Relaxed surfaces of AuIrSe4 (P2/m)

Miller indices refer to the conventional cell with roughly a = 4.9 Å, b = 3.8 Å, c = 7.3 Å, beta = 91.3°. A slab's termination, or an adsorbate's site, needn't be the most stable one. Unless it was free, the lattice is the bulk crystal's, which may come from another functional.

A (11-1) slab (5 Au, 5 Ir and 20 Se atoms), relaxed in r2SCAN+rVV10:
30
Lattice="6.1183 0 0 -2.4574 7.6853 0 0 0 25.8894" pbc="T T F"
Se 1.773 4.955 7.041
Se 3.36 1.789 7.349
Au -0.037 6.493 7.542
Se 0.41 0.314 7.71
Ir 1.152 2.699 7.653
Se 4.926 3.595 7.71
Se 1.076 2.91 9.997
Se -0.414 6.163 10.056
Ir -1.18 3.841 10.226
Au -2.429 7.63 10.196
Se 4.141 1.466 10.439
Se 2.636 4.766 10.458
Se -1.213 3.991 12.719
Se 3.387 7.285 12.695
Au 3.843 1.084 12.945
Ir 2.615 4.926 12.945
Se 1.842 2.567 13.195
Se 0.324 5.862 13.17
Se 2.593 5.087 15.432
Se 3.546 0.702 15.451
Au 1.539 2.223 15.693
Ir 0.291 6.011 15.663
Se -0.475 3.689 15.833
Se -1.965 6.943 15.893
Se 1.158 1.853 18.179
Se 0.303 6.257 18.18
Ir -2.041 7.153 18.236
Au -0.852 3.36 18.348
Se 4.327 0.379 18.54
Se 3.456 4.898 18.848

A (11-1) slab (7 Au, 7 Ir and 28 Se atoms), relaxed in r2SCAN+rVV10 with the first 18 atoms held:
42
Lattice="6.1183 0 0 -2.4574 7.6853 0 0 0 31.3918" pbc="T T F"
Se -1.203 4.004 12.681
Se 3.391 7.273 12.662
Au 3.843 1.084 12.945
Ir 2.615 4.926 12.945
Se 1.838 2.579 13.227
Se 0.314 5.849 13.209
Se 3.574 0.672 15.414
Se 2.64 5.088 15.432
Au 1.568 2.167 15.696
Ir 0.34 6.01 15.696
Se -0.437 3.663 15.978
Se -1.961 6.932 15.96
Se 1.299 1.755 18.165
Se 0.365 6.171 18.183
Au -0.707 3.251 18.447
Ir -1.935 7.094 18.447
Se 4.34 0.331 18.711
Se 3.406 4.747 18.729
Se 1.751 4.948 7.028
Se 3.329 1.776 7.348
Au -0.059 6.48 7.53
Ir 1.123 2.69 7.637
Se 0.381 0.305 7.689
Se 4.9 3.587 7.691
Se 1.05 2.914 9.978
Se -0.439 6.173 10.026
Ir -1.2 3.854 10.208
Au 3.66 7.629 10.173
Se 4.117 1.475 10.445
Se 2.607 4.771 10.453
Se 5.138 2.86 20.947
Se -1.928 7.249 20.938
Ir 4.336 0.48 21.184
Au 3.137 4.391 21.219
Se 2.087 1.421 21.414
Se 1.118 5.847 21.366
Se 4.355 0.747 23.701
Se 2.755 4.03 23.703
Ir 2.013 1.645 23.755
Au 0.738 5.54 23.862
Se -0.192 2.559 24.044
Se -1.072 7.072 24.364
